Relaxed structures from a DFT study of Co on Ga's site in Ga2O3 (C2/m); on the Ga site with 6 O at a mean 2.00 Å

They can include metastable forms, forms that only their symmetry keeps from distorting, and reference structures, such as a clean host or a free molecule. Many lattices were held, and may come from another functional. Learned potentials proposed many of the starting structures, and made any amorphous part.

A supercell with the defect (1 Co, 67 Ga and 102 O atoms, charge +1, net moment 1 μB), relaxed in HSE06:
170
Lattice="-3.3507 -4.5598 -11.2842 -1.3888 -12.1593 5.641 -10.8679 6.0797 -5.6454" pbc="T T T"
Ga -13.526 1.519 -15.27
O -13.075 -4.554 -13.486
O -13.067 -1.52 -13.492
O -13.075 1.516 -13.494
Ga -10.173 -3.036 -12.947
Ga -10.172 -0.001 -12.949
O -9.18 -1.516 -12.66
O -9.192 -4.559 -12.646
Ga -13.41 -6.075 -12.329
Ga -13.407 -3.035 -12.33
Ga -13.408 -0.003 -12.335
O -11.509 0.004 -11.652
O -11.518 -6.076 -11.639
O -5.392 -4.565 -11.649
O -11.509 -3.042 -11.644
O -13.576 -7.597 -10.915
O -7.448 -6.087 -10.915
O -13.569 -4.559 -10.917
O -7.441 -3.04 -10.926
O -13.563 -1.52 -10.923
Ga -5.553 -6.081 -10.251
Ga -11.673 -10.632 -10.236
Ga -11.692 -7.597 -10.241
Ga -11.673 -4.563 -10.234
Ga -5.562 -3.046 -10.235
Ga -11.671 -1.524 -10.24
Ga -11.675 1.515 -10.243
O -9.78 -7.599 -9.911
O -3.646 -6.082 -9.911
O -9.753 -4.577 -9.874
O -9.758 -1.524 -9.912
O -9.751 1.525 -9.929
Ga -8.778 -9.095 -9.618
Ga -8.778 -6.104 -9.616
Ga -8.771 -3.044 -9.623
Ga -8.777 -0.002 -9.62
O -12.011 -12.151 -9.083
O -11.999 -9.107 -9.062
O -5.915 -7.602 -9.097
O -11.999 -6.09 -9.061
O -5.917 -4.572 -9.074
O -12.01 -3.045 -9.079
O -5.904 -1.524 -9.078
O -12.007 -0.001 -9.083
O -12.014 3.035 -9.088
O -8.311 -12.143 -7.853
O -8.356 -9.024 -7.795
O -8.357 -6.175 -7.793
O -8.313 -3.055 -7.846
O -8.319 -0.001 -7.848
Ga -5.439 -13.678 -7.306
Ga -5.436 -10.636 -7.307
Ga -11.538 -9.127 -7.297
Ga -5.456 -7.6 -7.338
Ga -11.539 -6.071 -7.296
Ga -5.438 -4.564 -7.305
Ga -11.56 -3.038 -7.305
Ga -5.441 -1.523 -7.304
Ga -11.558 0 -7.306
Ga -11.563 3.04 -7.311
O -4.456 -12.155 -7.01
O -10.558 -10.642 -7.016
O -4.468 -9.106 -7.005
O -10.481 -7.599 -6.986
O -4.468 -6.094 -7.005
O -10.559 -4.556 -7.011
O -4.457 -3.045 -7.012
O -10.57 -1.521 -7.014
O -10.571 1.522 -7.021
O -10.574 4.561 -7.024
Ga -8.661 -13.68 -6.701
Ga -8.662 -10.649 -6.685
Ga -8.664 -4.55 -6.68
Ga -2.538 -3.041 -6.697
Ga -8.662 -1.518 -6.69
Ga -8.663 1.522 -6.69
Co -8.681 -7.599 -6.625
O -6.869 -7.599 -6.061
O -6.781 -13.673 -6.009
O -6.789 -10.613 -6.012
O -12.887 -9.109 -6.021
O -12.887 -6.095 -6.02
O -6.789 -4.586 -6.007
O -6.78 -1.528 -6.003
O -6.778 1.523 -6.008
O -8.829 -12.142 -5.282
O -8.843 -9.046 -5.331
O -8.843 -6.153 -5.327
O -2.697 -4.559 -5.282
O -8.83 -3.057 -5.274
O -2.705 -1.524 -5.282
O -8.829 -0.001 -5.277
O -8.828 3.046 -5.283
Ga -6.948 -12.169 -4.594
Ga -6.931 -9.132 -4.59
Ga -13.084 -7.601 -4.599
Ga -6.93 -6.067 -4.588
Ga -6.945 -3.031 -4.587
Ga -6.944 0.004 -4.591
Ga -6.935 3.044 -4.596
O -5.042 -15.203 -4.272
O -5.042 -12.153 -4.273
O -5.032 -9.112 -4.286
O -11.166 -7.6 -4.291
O -5.03 -6.087 -4.285
O -11.144 -4.565 -4.285
O -5.036 -3.047 -4.27
O -11.159 -1.518 -4.269
O -5.031 -0.001 -4.274
O -11.16 1.521 -4.27
Ga -4.059 -13.679 -3.983
Ga -4.045 -10.639 -3.984
Ga -10.183 -9.108 -3.978
Ga -4.031 -7.601 -3.981
Ga -10.185 -6.091 -3.976
Ga -4.038 -4.562 -3.985
Ga -10.172 -3.037 -3.973
Ga -4.049 -1.523 -3.984
Ga -10.169 0.002 -3.98
Ga -10.169 3.04 -3.984
O -7.273 -7.599 -3.461
O -7.309 -10.632 -3.448
O -7.306 -4.568 -3.442
O -7.287 -1.517 -3.431
O -7.279 1.526 -3.437
O -3.597 -13.681 -2.211
O -3.586 -10.641 -2.212
O -9.703 -9.113 -2.216
O -3.584 -7.602 -2.209
O -9.706 -6.081 -2.213
O -3.593 -4.566 -2.208
O -9.716 -3.037 -2.2
O -3.593 -1.522 -2.208
O -3.583 1.52 -2.212
Ga -6.834 -10.641 -1.668
Ga -6.827 -7.603 -1.672
Ga -6.834 -4.563 -1.662
Ga -6.828 -1.518 -1.657
O -5.845 -12.159 -1.384
O -5.84 -9.123 -1.391
O -5.844 -6.082 -1.378
O -11.968 -4.56 -1.378
O -5.846 -3.045 -1.375
Ga -3.928 -12.161 -1.057
Ga -3.925 -9.124 -1.052
Ga -3.93 -6.085 -1.05
Ga -3.931 -3.043 -1.054
Ga -3.93 0.001 -1.054
Ga -10.053 -7.598 -1.043
Ga -10.06 -4.559 -1.046
O -2.032 -9.126 -0.366
O -8.159 -7.592 -0.367
O -2.035 -6.08 -0.365
O -8.169 -4.561 -0.358
O -2.04 -3.043 -0.373
O -4.085 -10.648 0.355
O -4.089 -7.602 0.355
O -10.217 -6.073 0.364
O -4.096 -4.56 0.368
Ga -2.199 -10.638 1.044
Ga -2.202 -7.598 1.047
Ga -2.199 -4.563 1.032
O -6.41 -9.115 1.365
O -6.402 -6.062 1.403
Ga -5.428 -10.641 1.653
Ga -5.423 -7.596 1.655
O -2.537 -12.158 2.2
O -2.538 -9.12 2.202
O -2.561 -6.073 2.207
Ga -2.089 -12.159 3.978

A supercell with the defect (1 Co, 67 Ga and 102 O atoms, charge +1, net moment 5 μB), relaxed in HSE06:
170
Lattice="-3.3507 -4.5598 -11.2842 -1.3888 -12.1593 5.641 -10.8679 6.0797 -5.6454" pbc="T T T"
Ga -13.518 1.522 -15.27
O -13.059 -4.564 -13.482
O -13.056 -1.517 -13.495
O -13.052 1.529 -13.496
Ga -10.169 -3.038 -12.959
Ga -10.173 0.001 -12.952
O -9.188 -1.518 -12.659
O -9.193 -4.561 -12.648
Ga -13.417 -6.08 -12.33
Ga -13.402 -3.033 -12.343
Ga -13.392 0.005 -12.34
O -5.388 -4.559 -11.652
O -11.511 -3.042 -11.657
O -11.509 -6.083 -11.624
O -11.51 0.003 -11.65
O -13.564 -7.588 -10.911
O -7.442 -6.08 -10.92
O -13.56 -4.575 -10.907
O -7.448 -3.045 -10.921
O -13.56 -1.525 -10.924
Ga -11.672 -7.634 -10.288
Ga -11.671 -4.53 -10.284
Ga -11.68 -10.654 -10.249
Ga -5.548 -6.079 -10.236
Ga -5.557 -3.041 -10.237
Ga -11.678 -1.511 -10.242
Ga -11.678 1.513 -10.232
O -9.785 -7.593 -9.894
O -3.637 -6.077 -9.913
O -9.784 -4.569 -9.892
O -9.771 -1.524 -9.913
O -9.768 1.519 -9.916
Ga -8.786 -9.119 -9.629
Ga -8.775 -6.082 -9.627
Ga -8.786 -3.044 -9.627
Ga -8.783 -0.003 -9.623
O -12.021 -12.161 -9.084
O -12.02 -9.115 -9.095
O -5.893 -7.595 -9.072
O -5.895 -4.56 -9.077
O -12.019 -3.049 -9.089
O -5.905 -1.523 -9.08
O -12.021 -0.004 -9.076
O -12.02 3.033 -9.075
O -12.017 -6.082 -9.025
O -8.334 -12.152 -7.85
O -8.356 -9.102 -7.847
O -8.336 -6.08 -7.845
O -8.357 -3.059 -7.844
O -8.334 -0.011 -7.847
Ga -5.442 -13.674 -7.296
Ga -5.44 -10.635 -7.3
Ga -11.603 -9.134 -7.323
Ga -5.412 -7.597 -7.306
Co -11.552 -6.08 -7.311
Ga -5.416 -4.559 -7.309
Ga -11.605 -3.027 -7.317
Ga -5.447 -1.522 -7.306
Ga -11.566 -0.002 -7.3
Ga -11.564 3.036 -7.298
O -4.455 -12.156 -7.007
O -10.588 -10.625 -7.021
O -4.44 -9.123 -7.009
O -10.612 -7.559 -7.034
O -4.431 -6.076 -7.014
O -10.613 -4.602 -7.03
O -4.445 -3.033 -7.014
O -10.591 -1.536 -7.013
O -10.579 1.515 -7.013
O -10.578 4.56 -7.028
Ga -8.667 -13.677 -6.696
Ga -8.672 -10.635 -6.692
Ga -8.612 -7.594 -6.678
Ga -8.613 -4.566 -6.676
Ga -2.54 -3.036 -6.691
Ga -8.676 -1.525 -6.687
Ga -8.669 1.516 -6.693
O -12.884 -6.079 -6.059
O -6.784 -13.677 -6.006
O -6.784 -10.628 -6.009
O -12.904 -9.108 -6.008
O -6.754 -7.594 -6.007
O -6.754 -4.564 -6.007
O -6.784 -1.533 -6.006
O -6.783 1.515 -6.009
O -8.837 -12.152 -5.283
O -8.836 -9.097 -5.291
O -8.825 -6.079 -5.29
O -2.693 -4.553 -5.279
O -8.835 -3.062 -5.285
O -2.688 -1.504 -5.278
O -8.835 -0.011 -5.278
O -8.831 3.04 -5.285
Ga -6.951 -12.16 -4.595
Ga -6.934 -9.121 -4.593
Ga -13.071 -7.618 -4.581
Ga -6.919 -6.081 -4.586
Ga -6.93 -3.037 -4.593
Ga -6.945 -0.004 -4.597
Ga -6.943 3.035 -4.6
O -5.032 -15.2 -4.276
O -5.038 -12.158 -4.271
O -5.026 -9.117 -4.271
O -11.153 -7.601 -4.309
O -5.014 -6.08 -4.267
O -11.154 -4.556 -4.303
O -5.02 -3.038 -4.269
O -11.159 -1.519 -4.266
O -5.032 -0.003 -4.273
O -11.157 1.521 -4.264
Ga -4.055 -13.68 -3.981
Ga -4.051 -10.64 -3.98
Ga -10.17 -9.122 -3.985
Ga -4.03 -7.602 -3.978
Ga -10.173 -6.08 -3.992
Ga -4.03 -4.558 -3.978
Ga -10.17 -3.037 -3.978
Ga -4.038 -1.516 -3.981
Ga -10.17 0.001 -3.975
Ga -10.167 3.041 -3.985
O -7.292 -10.636 -3.442
O -7.279 -7.599 -3.442
O -7.276 -4.56 -3.443
O -7.286 -1.524 -3.434
O -7.285 1.517 -3.442
O -3.589 -13.676 -2.209
O -3.591 -10.64 -2.206
O -9.716 -9.122 -2.213
O -3.573 -7.606 -2.203
O -9.72 -6.083 -2.22
O -3.582 -4.56 -2.202
O -9.716 -3.039 -2.202
O -3.582 -1.518 -2.206
O -3.586 1.52 -2.209
Ga -6.837 -10.638 -1.667
Ga -6.825 -7.601 -1.666
Ga -6.814 -4.564 -1.672
Ga -6.822 -1.521 -1.662
O -5.852 -12.159 -1.376
O -5.842 -9.124 -1.376
O -5.834 -6.084 -1.376
O -11.969 -4.556 -1.384
O -5.84 -3.04 -1.362
Ga -3.95 -12.158 -1.06
Ga -10.056 -7.604 -1.056
Ga -10.06 -4.568 -1.061
Ga -3.925 0.001 -1.05
Ga -3.936 -9.12 -1.047
Ga -3.923 -6.082 -1.048
Ga -3.923 -3.04 -1.049
O -2.04 -9.13 -0.359
O -8.167 -7.599 -0.372
O -2.037 -6.081 -0.357
O -8.163 -4.562 -0.379
O -2.037 -3.039 -0.358
O -4.081 -10.653 0.363
O -4.09 -7.604 0.364
O -10.218 -6.074 0.353
O -4.094 -4.556 0.367
Ga -2.205 -10.616 1.065
Ga -2.204 -7.586 1.056
Ga -2.202 -4.554 1.053
O -6.418 -9.122 1.365
O -6.421 -6.079 1.367
Ga -5.434 -10.642 1.657
Ga -5.434 -7.6 1.658
O -2.518 -12.157 2.187
O -2.545 -9.109 2.212
O -2.55 -6.071 2.212
Ga -2.087 -12.159 3.977
